Relaxed point defects in Na2PSe3 (C2/m)

Each is one defect in a periodic cell, named by the atoms that it adds and removes. Nearby atoms may have rearranged, and its site needn't be the most stable one. Unless it was free, the lattice is the bulk crystal's, which may come from another functional.

Na in place of one Se atom (Na17P8Se23, charge +2, atomic moments summing to 0.6 μB), loosely relaxed in r2SCAN+rVV10:
48
Lattice="-5.0742 -5.8575 7.8553 -5.0742 5.8575 7.8553 -8.8453 -5.8575 -6.7772" pbc="T T T"
P -8.674 -5.858 -5.658
Na -9.641 -3.685 -3.016
Se -8.501 -5.838 -1.179
Se -8.067 -1.843 -1.075
Se -11.64 -7.678 -0.92
Se -11.683 -4.066 -0.92
P -10.561 -5.858 -0.413
Na -3.416 -1.879 0.174
Na -6.916 -3.978 0.537
Na -10.451 -2.015 0.651
Na -13.868 -7.717 1.015
Na -13.873 -4.003 1.057
P -6.665 -0.002 1.631
P -10.317 -5.856 1.873
Se -1.846 -0.012 1.956
Se -5.694 -1.853 2.196
Se -9.186 -7.663 2.375
Se -9.22 -4.029 2.383
Se -12.621 -9.89 2.715
Se -12.343 -5.875 2.713
Se -12.592 -1.81 2.707
Na -4.193 -3.818 4.028
Na -7.616 -2.37 4.391
Na -7.63 2.402 4.4
Na -11.203 -7.825 4.547
Na -11.243 -3.891 4.549
Na -11.348 0.004 4.661
Na -14.69 -2.17 4.835
Se -6.649 0.018 6.002
Se -6.171 -4.04 6.24
Se -6.131 4.017 6.241
Se -10.033 -5.844 6.362
Se -9.756 -1.824 6.364
Se -9.776 1.824 6.375
Se -13.177 -4.043 6.783
Se -16.954 -5.84 6.943
P -8.637 0.005 6.894
P -12.053 -5.861 7.228
Na -8.505 -3.972 8.054
Na -11.989 -1.888 8.35
Na -15.521 -3.847 8.552
P -8.421 0.002 9.182
Se -7.324 -1.828 9.643
Se -7.353 1.848 9.653
Se -10.438 -0.016 10.034
Se -10.801 -3.991 10.053
Na -9.237 -2.036 11.878
P -10.136 0.002 14.554

Na in place of one Se atom (Na17P8Se23, charge -2, atomic moments summing to 0.6 μB), loosely relaxed in r2SCAN+rVV10:
48
Lattice="-5.0742 -5.8575 7.8553 -5.0742 5.8575 7.8553 -8.8453 -5.8575 -6.7772" pbc="T T T"
P -8.709 -5.828 -5.668
Na -9.704 -3.577 -3.064
Se -11.986 -3.93 -1.428
Se -8.596 -5.69 -1.243
Se -8.234 -1.77 -1.017
Se -11.687 -7.556 -0.933
P -10.75 -5.561 -0.38
Na -3.474 -1.972 0.385
Na -6.967 -3.938 0.457
Na -10.606 -2.351 0.595
Na -13.824 -4.072 0.939
Na -13.84 -7.704 1.075
P -6.954 0.05 1.831
P -10.107 -6.233 1.859
Se -1.887 0.105 1.913
Se -5.839 -1.868 2.163
Se -9.144 -4.242 2.433
Se -12.63 -9.873 2.726
Se -12.233 -6.016 2.717
Se -12.648 -1.797 2.711
Se -9.047 -7.976 3.007
Na -4.152 -3.543 4.029
Na -7.747 -2.459 4.251
Na -7.345 2.011 4.386
Na -11.207 -4.099 4.531
Na -11.287 -7.877 4.726
Na -11.399 0.051 4.707
Na -14.695 -1.976 4.954
Se -9.967 -1.96 6.074
Se -6.661 -0.216 6.051
Se -6.159 -3.943 6.236
Se -6.291 4.134 6.246
Se -9.638 1.769 6.344
Se -10.129 -5.959 6.53
Se -13.212 -3.992 6.841
P -8.699 -0.17 6.947
Se -16.988 -5.791 7.001
P -12.149 -5.834 7.421
Na -8.591 -3.861 7.919
Na -12.052 -1.884 8.583
Na -15.464 -3.623 8.673
P -8.277 0.172 9.194
Se -7.353 -1.787 9.668
Se -7.058 1.915 9.893
Se -10.594 -4.134 9.995
Se -10.344 0.231 10.034
Na -9.407 -1.843 11.771
P -10.184 0.05 14.551

P in place of one Na atom (Na15P9Se24, charge +2), loosely relaxed in r2SCAN+rVV10:
48
Lattice="-5.0742 -5.8575 7.8553 -5.0742 5.8575 7.8553 -8.8453 -5.8575 -6.7772" pbc="T T T"
P -8.79 -5.969 -5.653
Na -9.65 -3.694 -3.037
Se -8.686 -5.726 -1.168
Se -8.179 -1.805 -1.097
Se -11.711 -7.69 -0.779
Se -11.87 -3.998 -0.672
P -10.673 -5.846 -0.26
Na -3.548 -1.882 0.233
Na -6.961 -3.916 0.533
Na -10.369 -1.881 0.832
Na -13.916 -7.91 1.075
P -6.832 0.026 1.675
P -10.401 -5.797 1.986
Se -1.944 -0.062 1.974
Se -5.735 -1.809 2.166
Se -9.377 -7.655 2.484
Se -9.247 -4.019 2.457
Se -8.856 0.027 2.528
Se -12.85 -2.123 2.57
Se -12.491 -5.706 2.739
Se -12.581 -10.195 2.786
Na -4.269 -3.695 4.111
Na -7.686 -2.04 4.287
Na -7.797 2.136 4.266
Na -11.301 -7.891 4.641
Na -11.203 -3.712 4.659
Na -14.745 -2.12 4.968
Se -6.416 -4.34 6.14
Se -6.499 0.157 6.185
Se -10.135 -5.822 6.396
Se -6.138 3.73 6.354
Se -9.6 -1.808 6.451
Se -9.751 1.831 6.469
Se -13.241 -3.988 6.774
P -8.589 0.059 6.942
Se -17.05 -5.914 6.954
P -12.158 -5.827 7.251
P -5.069 2.004 7.848
Na -8.587 -3.981 8.142
Na -12.023 -1.828 8.394
Na -15.472 -3.97 8.647
P -8.315 0.014 9.188
Se -7.122 1.864 9.593
Se -7.275 -1.829 9.708
Se -10.823 -3.994 10.013
Se -10.304 0.131 10.093
Na -9.317 -2.115 11.809
P -10.203 -0.111 14.58

P in place of one Na atom (Na15P9Se24, charge -2), relaxed in r2SCAN+rVV10:
48
Lattice="-5.0742 -5.8575 7.8553 -5.0742 5.8575 7.8553 -8.8453 -5.8575 -6.7772" pbc="T T T"
P -8.692 -5.748 -5.62
Na -9.628 -3.431 -3.011
Se -11.538 -7.533 -1.113
Se -8.515 -5.49 -1.127
Se -8.047 -1.967 -0.963
Se -11.809 -3.958 -0.702
P -10.523 -5.682 -0.369
Na -3.33 -1.952 0.57
Na -6.854 -3.936 0.755
Na -10.415 -1.902 0.826
Na -14.055 -3.915 1.442
P -6.76 -0.109 1.686
P -10.338 -5.897 1.909
Se -1.866 0.318 1.919
Se -9.214 -7.725 2.306
Se -5.616 -1.833 2.435
Se -9.302 -4.066 2.519
Se -8.834 -0.039 2.475
Se -12.577 -9.791 2.569
Se -12.365 -5.991 2.747
Se -12.657 -1.667 2.826
Na -4.42 -4.103 3.945
Na -7.738 -2.075 4.334
Na -7.761 2.061 4.325
Na -11.192 -8.075 4.659
Na -11.245 -4.064 4.702
P -14.812 -2.147 5.018
Se -6.277 -4.101 6.14
Se -13.609 -3.622 6.206
Se -9.856 -1.861 6.22
Se -6.66 0.002 6.188
Se -6.257 3.965 6.326
Se -9.987 -6.109 6.515
Se -9.713 1.837 6.567
Se -17.077 -5.926 6.917
P -8.741 -0.112 6.962
P -12.074 -5.895 7.328
Na -5.157 -1.958 7.782
Na -8.656 -3.951 7.951
Na -12.145 -1.956 8.063
Na -15.421 -3.97 8.41
P -8.484 -0.017 9.17
Se -7.445 -1.946 9.625
Se -10.884 -4.007 9.942
Se -10.58 -0.259 9.962
Se -7.094 2.278 10.47
Na -9.385 -2.198 11.842
P -10.235 -0.039 14.592

P in place of one Na atom (Na15P9Se24, charge -4), loosely relaxed in r2SCAN+rVV10:
48
Lattice="-5.0742 -5.8575 7.8553 -5.0742 5.8575 7.8553 -8.8453 -5.8575 -6.7772" pbc="T T T"
P -8.721 -5.791 -5.638
Na -9.623 -3.722 -2.884
Se -7.993 -1.926 -0.954
Se -8.283 -5.397 -0.909
Se -11.621 -4.045 -0.644
P -10.339 -5.853 -0.198
Na -3.33 -2.019 0.487
Na -10.342 -1.893 0.835
Na -6.855 -3.849 0.922
Na -13.898 -3.901 1.429
P -6.763 -0.026 1.618
Se -1.91 0.225 1.87
P -10.206 -5.725 2.031
Se -5.558 -1.701 2.383
Se -9.126 -7.607 2.495
Se -8.811 0.033 2.463
Se -12.722 -9.754 2.626
Se -12.291 -5.951 2.793
Se -9.31 -3.875 2.833
Se -12.564 -1.617 2.793
Na -4.408 -4.275 3.877
Na -7.595 -2.037 4.319
Na -7.755 2.12 4.325
Na -11.19 -8.023 4.654
Na -11.606 -3.898 4.768
P -15.358 -2.168 5.239
Se -3.458 -2.156 5.285
Se -6.403 -4.251 6.113
Se -6.666 0.015 6.145
Se -9.787 -1.942 6.167
Se -6.203 3.862 6.311
Se -13.936 -3.581 6.356
Se -9.972 -6.053 6.49
Se -9.773 1.78 6.551
P -8.746 -0.149 6.932
Se -17.069 -5.976 6.959
P -12.071 -5.805 7.253
Na -5.085 -1.929 7.652
Na -8.639 -3.95 7.98
Na -12.216 -1.968 8.046
Na -15.778 -3.57 8.413
P -8.42 -0.041 9.13
Se -7.332 -1.942 9.599
Se -10.88 -3.922 9.908
Se -10.509 -0.342 9.933
Se -7.09 2.209 10.348
Na -9.231 -2.305 11.901
P -10.241 -0.088 14.57

P in place of one Na atom (Na15P9Se24, charge +1, atomic moments summing to 0.5 μB), loosely relaxed in r2SCAN+rVV10:
48
Lattice="-5.0742 -5.8575 7.8553 -5.0742 5.8575 7.8553 -8.8453 -5.8575 -6.7772" pbc="T T T"
P -8.8 -5.806 -5.649
Na -9.57 -3.74 -2.993
Se -8.485 -5.918 -1.22
Se -8.127 -1.845 -1.117
Se -11.582 -4.072 -0.93
Se -11.636 -7.718 -0.826
P -10.516 -5.887 -0.376
Na -3.553 -1.972 0.324
Na -6.96 -4.004 0.545
Na -10.364 -1.952 0.726
P -13.894 -3.46 1.088
P -6.872 -0.017 1.678
P -10.332 -5.822 1.913
Se -1.938 -0.023 1.992
Se -5.776 -1.837 2.189
Se -9.199 -4.023 2.414
Se -9.274 -7.667 2.451
Se -12.792 -1.934 2.517
Se -8.918 -0.014 2.484
Se -12.617 -10.001 2.732
Se -12.373 -5.738 2.722
Na -4.353 -3.743 4.063
Na -7.729 -1.978 4.345
Na -7.853 2.066 4.301
Na -11.246 -7.838 4.589
Na -11.152 -3.784 4.628
Na -14.746 -2.201 4.901
Se -6.391 -4.161 6.189
Se -6.62 0.134 6.202
Se -10.072 -5.858 6.446
Se -6.175 3.904 6.42
Se -9.703 -1.824 6.482
Se -9.809 1.817 6.511
Se -13.211 -4.054 6.736
Se -17.055 -5.869 6.933
P -8.659 0.032 7.016
P -12.119 -5.874 7.249
Na -5.072 -1.831 7.832
Na -8.613 -3.942 8.177
Na -12.035 -1.926 8.374
Na -15.445 -3.945 8.623
P -8.474 -0.029 9.305
Se -7.336 -1.849 9.754
Se -7.423 1.794 9.861
Se -10.873 -4.042 10.043
Se -10.507 -0.077 10.144
Na -9.309 -2.208 11.873
P -10.193 0.046 14.575

P in place of one Na atom (Na15P9Se24, charge -1, atomic moments summing to 0.6 μB), relaxed in r2SCAN+rVV10:
48
Lattice="-5.0742 -5.8575 7.8553 -5.0742 5.8575 7.8553 -8.8453 -5.8575 -6.7772" pbc="T T T"
P -8.689 -5.8 -5.595
Na -9.665 -3.493 -3.05
Se -8.468 -5.525 -1.182
Se -11.463 -7.605 -1.132
Se -8.113 -1.908 -1.049
Se -11.788 -4.021 -0.775
P -10.46 -5.692 -0.395
Na -3.327 -1.992 0.534
Na -6.864 -3.897 0.677
Na -10.444 -1.908 0.779
Na -14.027 -3.93 1.398
P -6.822 -0.03 1.662
P -10.307 -5.892 1.887
Se -1.857 0.179 1.993
Se -9.194 -7.718 2.297
Se -5.65 -1.771 2.326
Se -9.264 -4.052 2.451
Se -8.872 -0.035 2.472
Se -12.628 -9.809 2.61
Se -12.337 -5.973 2.717
Se -12.605 -1.705 2.778
Na -4.483 -4.018 3.992
Na -7.718 -2.06 4.326
Na -7.768 2.075 4.335
Na -11.184 -8.067 4.614
Na -11.225 -3.916 4.583
P -14.825 -2.358 5.158
Se -6.327 -4.107 6.205
Se -6.651 0.015 6.192
Se -9.821 -1.871 6.261
Se -6.257 3.955 6.332
Se -13.417 -3.757 6.404
Se -10.061 -5.994 6.456
Se -9.72 1.836 6.551
Se -17.106 -5.896 6.916
P -8.73 -0.101 6.968
P -12.117 -5.9 7.269
Na -5.208 -1.959 7.85
Na -8.649 -3.97 8.051
Na -12.095 -1.856 8.124
Na -15.472 -3.997 8.505
P -8.476 0.007 9.18
Se -7.458 -1.917 9.672
Se -10.928 -3.957 9.921
Se -10.567 -0.166 9.981
Se -7.071 2.181 10.529
Na -9.409 -2.151 11.846
P -10.254 -0.039 14.615

P in place of one Na atom (Na15P9Se24, charge -3, atomic moments summing to 0.6 μB), loosely relaxed in r2SCAN+rVV10:
48
Lattice="-5.0742 -5.8575 7.8553 -5.0742 5.8575 7.8553 -8.8453 -5.8575 -6.7772" pbc="T T T"
P -8.691 -5.775 -5.611
Na -9.672 -3.546 -2.947
Se -11.804 -7.681 -1.462
Se -8.553 -5.537 -1.084
Se -8.009 -2.022 -0.952
Se -11.785 -3.962 -0.669
P -10.569 -5.766 -0.264
Na -3.348 -2.015 0.492
Na -10.36 -1.914 0.832
Na -6.931 -3.97 0.861
Na -13.966 -3.895 1.447
P -6.771 -0.077 1.67
Se -1.876 0.217 1.926
P -10.283 -5.748 2.002
Se -9.169 -7.625 2.384
Se -5.578 -1.784 2.391
Se -8.834 -0.011 2.483
Se -12.68 -9.744 2.608
Se -12.345 -5.967 2.804
Se -9.301 -3.918 2.793
Se -12.564 -1.634 2.796
Na -4.422 -4.095 3.963
Na -7.647 -2.014 4.335
Na -7.798 2.115 4.32
Na -11.174 -8.032 4.642
Na -11.434 -3.963 4.752
P -15.004 -2.243 5.075
Se -6.328 -4.144 6.153
Se -9.77 -1.936 6.228
Se -6.658 0.062 6.175
Se -13.777 -3.712 6.288
Se -6.226 3.926 6.324
Se -9.996 -6.055 6.502
Se -9.804 1.77 6.564
Se -17.077 -5.909 6.947
P -8.74 -0.129 6.961
P -12.088 -5.908 7.309
Na -5.125 -1.913 7.725
Na -8.626 -3.974 8.017
Na -12.192 -1.975 8.031
Na -15.601 -3.771 8.452
P -8.458 -0.032 9.171
Se -7.365 -1.931 9.634
Se -10.896 -3.964 9.927
Se -10.546 -0.299 9.979
Se -7.126 2.151 10.358
Na -9.318 -2.238 11.868
P -10.239 -0.049 14.6

P in place of one Se atom (Na16P9Se23, charge +1), relaxed in r2SCAN+rVV10:
48
Lattice="-5.0742 -5.8575 7.8553 -5.0742 5.8575 7.8553 -8.8453 -5.8575 -6.7772" pbc="T T T"
P -8.927 -5.665 -5.742
P -7.433 -4.458 -4.919
Na -9.657 -3.77 -2.937
Se -8.555 -5.803 -1.131
Se -8.09 -1.887 -1.094
Se -11.624 -7.714 -0.822
Se -11.725 -4.045 -0.797
P -10.586 -5.851 -0.31
Na -3.529 -1.96 0.189
Na -6.972 -3.972 0.658
Na -10.404 -1.868 0.683
P -6.828 0.007 1.675
P -10.359 -5.851 1.962
Se -2.02 -0.056 1.964
Se -5.693 -1.792 2.18
Se -9.174 -7.616 2.446
Se -9.384 -3.947 2.446
Se -8.864 -0.046 2.486
Se -12.393 -5.947 2.792
Se -12.303 -0.981 3.005
Na -4.303 -3.737 4.028
Na -7.751 -2.124 4.285
Na -7.821 2.112 4.311
Na -11.183 -7.938 4.608
Na -11.251 -3.882 4.647
Na -14.682 -2.053 4.927
Se -6.665 0.025 6.079
Se -6.359 -4.069 6.201
Se -6.217 3.95 6.255
Se -10.092 -5.847 6.424
Se -9.742 -1.868 6.45
Se -9.848 1.76 6.483
Se -13.281 -4.088 6.737
Se -17.094 -5.804 6.953
P -8.68 -0.024 6.951
P -12.128 -5.88 7.249
Na -5.085 -1.866 7.718
Na -5.102 1.75 7.862
Na -8.623 -3.947 8.151
Na -12.038 -1.9 8.311
Na -15.473 -3.927 8.701
P -8.401 -0.026 9.236
Se -7.269 -1.845 9.722
Se -7.358 1.843 9.737
Se -10.886 -3.977 10.018
Se -10.419 -0.074 10.097
Na -9.305 -2.16 11.887
P -10.284 -0.017 14.496

P in place of one Se atom (Na16P9Se23, charge -3), loosely relaxed in r2SCAN+rVV10:
48
Lattice="-5.0742 -5.8575 7.8553 -5.0742 5.8575 7.8553 -8.8453 -5.8575 -6.7772" pbc="T T T"
P -8.628 -5.769 -5.554
Na -9.513 -4.052 -3.012
Se -8.529 -6.032 -1.159
Se -8.244 -1.748 -1.088
Se -11.755 -7.662 -0.771
Se -11.55 -4.02 -0.813
P -10.558 -5.894 -0.315
Na -3.519 -2.079 0.147
Na -6.769 -4.048 0.323
Na -10.46 -1.886 0.9
Na -13.999 -7.806 1.349
P -6.824 -0.018 1.665
P -10.271 -5.824 1.947
Se -1.916 -0.108 1.91
Se -5.776 -1.897 2.13
Se -9.26 -7.687 2.437
Se -9.07 -4.049 2.378
Se -8.851 0.049 2.505
Se -12.768 -1.938 2.671
P -12.598 -10.009 2.778
Se -12.304 -5.691 2.778
Na -4.294 -3.955 3.988
Na -7.696 2.153 4.284
Na -7.721 -1.981 4.424
Na -11.478 -7.895 4.452
Na -11.179 -3.529 4.619
Na -14.826 -2.243 4.768
Se -9.948 2.027 5.933
Se -6.722 0.109 6.146
Se -6.222 -3.979 6.242
Se -6.309 4.065 6.179
Se -10.135 -5.777 6.418
Se -9.77 -1.749 6.447
Se -13.248 -3.977 6.81
Se -17.066 -5.899 6.975
P -8.846 0.288 7.002
P -12.152 -5.829 7.247
Na -5.174 1.908 7.805
Na -8.387 -3.732 8.282
Na -11.931 -1.928 8.427
Na -15.599 -3.969 8.68
P -8.242 -0.323 9.254
Se -7.353 1.726 9.783
Se -10.762 -4.071 10.042
Se -10.377 -0.168 10.105
Se -7.061 -1.949 10.398
Na -9.346 -2.14 12.002
P -10.243 0.002 14.644

P in place of one Se atom (Na16P9Se23, charge +2, atomic moments summing to 0.5 μB), relaxed in r2SCAN+rVV10:
48
Lattice="-5.0742 -5.8575 7.8553 -5.0742 5.8575 7.8553 -8.8453 -5.8575 -6.7772" pbc="T T T"
P -8.914 -5.759 -5.724
P -7.317 -4.668 -4.794
Na -9.802 -3.591 -2.834
Se -8.619 -5.774 -1.214
Se -7.979 -1.929 -1.159
Se -11.663 -7.735 -0.778
Se -11.821 -4.071 -0.791
P -10.629 -5.849 -0.331
Na -3.565 -1.967 0.181
Na -10.321 -1.917 0.53
Na -6.976 -3.994 0.67
P -6.847 0.012 1.653
P -10.35 -5.831 1.937
Se -1.963 -0.032 2.054
Se -5.705 -1.766 2.189
Se -9.097 -7.555 2.409
Se -9.407 -3.903 2.399
Se -8.907 -0.076 2.422
Se -12.362 -5.977 2.809
Se -12.24 -1.072 3.025
Na -4.342 -3.752 4.029
Na -7.75 -2.124 4.293
Na -7.865 2.099 4.319
Na -11.014 -7.847 4.614
Na -11.2 -3.91 4.638
Na -14.794 -2.175 4.979
Se -6.682 0.066 6.064
Se -6.35 -4.069 6.279
Se -6.181 3.954 6.297
Se -9.723 -1.886 6.442
Se -10.044 -5.801 6.465
Se -9.909 1.733 6.472
Se -13.262 -4.115 6.666
P -8.692 -0.022 6.94
Se -17.058 -5.77 7.006
P -12.101 -5.883 7.226
Na -5.131 -1.785 7.718
Na -5.125 1.721 7.916
Na -8.644 -3.926 8.215
Na -12.041 -1.873 8.221
Na -15.327 -3.86 8.653
P -8.44 -0.01 9.231
Se -7.28 -1.813 9.722
Se -7.4 1.863 9.73
Se -10.971 -3.946 10.009
Se -10.452 -0.09 10.099
Na -9.337 -2.155 11.868
P -10.261 -0.009 14.497

Se in place of one Na atom (Na15P8Se25, charge +1), relaxed in r2SCAN+rVV10:
48
Lattice="-5.0742 -5.8575 7.8553 -5.0742 5.8575 7.8553 -8.8453 -5.8575 -6.7772" pbc="T T T"
P -8.571 -5.851 -5.6
Na -9.614 -3.452 -2.938
Se -11.434 -7.453 -1.242
Se -8.354 -5.492 -1.098
Se -8.026 -1.932 -0.988
Se -11.675 -3.917 -0.748
P -10.335 -5.553 -0.295
Na -3.525 -2.037 0.258
Na -6.867 -3.874 0.822
Na -10.35 -1.847 0.777
Na -13.964 -3.98 1.249
P -6.817 0.029 1.726
P -10.299 -5.842 1.965
Se -1.822 -0.086 2.144
Se -9.199 -7.683 2.338
Se -5.597 -1.708 2.294
Se -9.309 -4.004 2.591
Se -8.849 -0.036 2.556
Se -12.723 -9.783 2.68
Se -12.366 -5.961 2.695
Se -12.549 -1.765 2.751
Na -4.447 -3.966 4.018
Na -7.695 -2.102 4.328
Na -7.8 2.124 4.359
Na -11.149 -7.974 4.613
Na -11.387 -3.827 4.628
Se -15.126 -1.894 4.812
Se -6.664 0.013 6.143
Se -6.385 -4.124 6.306
Se -9.784 -1.896 6.33
Se -6.252 3.949 6.334
Se -10.092 -5.869 6.435
Se -9.856 1.738 6.487
Se -13.299 -4.133 6.738
P -8.725 -0.084 6.92
Se -17.116 -5.84 6.964
P -12.115 -5.884 7.299
Na -5.255 -1.92 7.824
Na -8.742 -3.934 8.082
Na -12.076 -1.912 8.193
Na -15.491 -4.006 8.654
P -8.546 -0.129 9.189
Se -7.439 -1.959 9.702
Se -7.47 1.641 9.83
Se -10.889 -3.941 10.025
Se -10.574 -0.19 10.038
Na -9.395 -2.139 11.925
P -10.279 -0.045 14.62

Se in place of one Na atom (Na15P8Se25, charge +3), relaxed in r2SCAN+rVV10:
48
Lattice="-5.0742 -5.8575 7.8553 -5.0742 5.8575 7.8553 -8.8453 -5.8575 -6.7772" pbc="T T T"
P -8.789 -5.944 -5.651
Na -9.595 -3.67 -3.066
Se -8.697 -5.705 -1.16
Se -8.187 -1.797 -1.098
Se -11.719 -7.697 -0.8
Se -11.846 -3.991 -0.688
P -10.679 -5.871 -0.272
Na -3.562 -1.844 0.252
Na -6.963 -3.901 0.528
Na -10.358 -1.836 0.814
Na -13.915 -7.992 1.074
P -6.83 0.033 1.677
P -10.419 -5.799 1.97
Se -1.93 -0.053 1.992
Se -5.732 -1.804 2.165
Se -9.306 -4.009 2.446
Se -9.443 -7.66 2.502
Se -8.85 0.03 2.539
Se -12.778 -2.045 2.589
Se -12.543 -5.75 2.71
Se -12.548 -10.193 2.782
Na -4.326 -3.665 4.133
Na -7.715 -2.111 4.221
Na -7.776 2.126 4.249
Na -11.273 -7.958 4.71
Na -11.222 -3.726 4.678
Na -14.706 -2.104 4.979
Se -6.445 -4.336 6.144
Se -6.446 0.109 6.21
Se -6.211 3.81 6.334
Se -10.141 -5.821 6.389
Se -9.543 -1.809 6.435
Se -9.69 1.839 6.48
Se -13.242 -3.98 6.776
Se -17.065 -5.905 6.931
P -8.569 0.055 6.96
P -12.16 -5.82 7.253
Se -5.07 1.927 7.85
Na -8.597 -3.99 8.158
Na -12.027 -1.838 8.399
Na -15.465 -3.984 8.623
P -8.307 -0.011 9.201
Se -7.139 1.869 9.61
Se -7.267 -1.836 9.728
Se -10.817 -3.989 10.014
Se -10.291 0.152 10.088
Na -9.354 -2.109 11.802
P -10.203 -0.086 14.578

Se in place of one Na atom (Na15P8Se25, charge -1), loosely relaxed in r2SCAN+rVV10:
48
Lattice="-5.0742 -5.8575 7.8553 -5.0742 5.8575 7.8553 -8.8453 -5.8575 -6.7772" pbc="T T T"
P -8.765 -5.831 -5.652
Na -9.63 -3.709 -3.008
Se -8.485 -5.695 -1.08
Se -8.05 -1.966 -0.978
Se -11.573 -3.81 -0.713
Se -11.728 -7.411 -0.633
P -10.428 -5.582 -0.182
Na -3.43 -1.912 0.287
Na -6.885 -3.929 0.729
Na -10.368 -1.788 0.901
P -6.761 -0.016 1.694
Se -1.951 0.132 1.871
P -10.276 -5.748 2.059
Se -5.602 -1.777 2.296
Se -9.185 -7.606 2.454
Se -8.792 0.019 2.554
Se -12.692 -9.86 2.671
Se -9.259 -3.923 2.665
Se -12.737 -1.775 2.682
Se -12.356 -5.844 2.769
Na -4.148 -3.915 3.973
Na -7.68 -2.127 4.333
Na -7.714 2.13 4.323
Na -11.245 -7.997 4.61
Na -11.503 -3.68 4.63
Se -15.631 -2.537 5.508
Se -6.196 -4.016 6.116
Se -6.638 -0.04 6.097
Se -6.293 4.049 6.185
Se -9.798 -1.865 6.34
Se -10.092 -5.903 6.383
Se -9.781 1.8 6.46
Se -13.41 -4.205 6.694
P -8.7 -0.056 6.886
Se -17.047 -5.909 6.957
P -12.106 -5.913 7.287
Na -5.07 1.946 7.834
Na -8.543 -3.981 7.941
Na -5.183 -1.942 7.902
Na -12.128 -1.997 8.212
Na -15.516 -3.915 8.627
P -8.46 -0.083 9.142
Se -7.33 1.693 9.607
Se -7.431 -1.947 9.664
Se -10.797 -3.983 9.956
Se -10.48 -0.111 10.018
Na -9.352 -2.133 11.891
P -10.224 -0.001 14.546

Se in place of one Na atom (Na15P8Se25, charge -3), loosely relaxed in r2SCAN+rVV10:
48
Lattice="-5.0742 -5.8575 7.8553 -5.0742 5.8575 7.8553 -8.8453 -5.8575 -6.7772" pbc="T T T"
P -8.57 -5.742 -5.724
Na -9.647 -3.637 -2.99
Se -8.7 -5.741 -1.088
Se -7.943 -2.027 -1.098
Se -11.772 -3.899 -0.794
Se -12.021 -7.439 -0.483
P -10.711 -5.74 -0.246
Na -3.34 -2.091 0.507
Na -10.278 -1.757 0.457
Na -6.974 -4.046 0.663
Na -13.939 -3.833 1.222
Na -14.08 -7.622 1.436
P -6.734 -0.211 1.692
Se -1.741 0.116 1.881
P -10.397 -5.741 2.015
Se -9.2 -7.545 2.432
Se -9.392 -3.845 2.448
Se -5.644 -2.014 2.356
Se -12.344 -1.589 2.375
Se -8.815 -0.172 2.463
Se -12.582 -9.761 2.684
Se -12.364 -5.776 2.985
Na -3.861 -3.376 4.195
Na -7.754 -2.307 4.327
Na -7.76 1.849 4.326
Na -11.641 -3.388 4.468
Na -11.089 -7.958 4.635
Se -14.733 -2.456 4.864
Se -6.12 -3.843 6.21
Se -6.696 -0.172 6.19
Se -6.31 4.174 6.228
Se -9.87 -2.019 6.299
Se -13.57 -3.995 6.371
Se -9.943 -6.073 6.535
Se -9.75 1.729 6.508
Se -17.063 -5.769 6.762
P -8.778 -0.214 6.96
P -12.033 -5.942 7.314
Na -8.548 -4.049 7.987
Na -12.178 -2.081 8.154
Na -15.493 -3.829 8.509
P -8.545 -0.089 9.192
Se -7.576 -2.035 9.752
Se -10.838 -4.126 10.001
Se -10.635 -0.207 9.972
Se -7.034 1.84 10.125
Na -9.494 -2.093 11.883
P -10.188 0.121 14.503

Se in place of one Na atom (Na15P8Se25, charge +2, atomic moments summing to 0.7 μB), relaxed in r2SCAN+rVV10:
48
Lattice="-5.0742 -5.8575 7.8553 -5.0742 5.8575 7.8553 -8.8453 -5.8575 -6.7772" pbc="T T T"
P -8.72 -5.816 -5.582
Na -9.615 -3.626 -3.052
Se -8.629 -5.713 -1.159
Se -8.204 -1.827 -1.069
Se -11.659 -7.693 -0.807
Se -11.777 -3.989 -0.662
P -10.614 -5.869 -0.277
Na -3.506 -1.873 0.27
Na -6.951 -3.901 0.558
Na -10.387 -1.818 0.854
Se -13.763 -4.005 1.116
P -6.842 0.023 1.693
P -10.381 -5.826 1.973
Se -1.904 0.007 1.996
Se -5.741 -1.808 2.187
Se -9.359 -7.652 2.528
Se -9.313 -4.007 2.454
Se -8.865 0.017 2.546
Se -12.705 -9.83 2.651
Se -12.5 -5.822 2.707
Se -12.582 -1.688 2.857
Na -4.295 -3.696 4.138
Na -7.806 -2.152 4.263
Na -7.763 2.12 4.301
Na -11.262 -8.098 4.721
Na -11.268 -3.77 4.667
Na -14.692 -2.067 4.92
Se -6.653 -0.056 5.976
Se -6.438 -4.403 6.102
Se -10.164 -5.877 6.382
Se -6.104 3.747 6.401
Se -9.788 -1.839 6.457
Se -9.734 1.827 6.489
Se -13.269 -4.018 6.785
P -8.656 -0.026 6.868
Se -17.032 -5.875 6.975
P -12.175 -5.85 7.266
Na -5.191 -2.019 7.668
Na -8.625 -4.004 8.098
Na -12.051 -1.85 8.42
Na -15.469 -3.97 8.685
P -8.315 -0.032 9.12
Se -7.304 -1.879 9.648
Se -7.077 1.8 9.551
Se -10.824 -3.998 10.019
Se -10.275 0.163 10.073
Na -9.333 -2.046 11.824
P -10.176 -0.106 14.638
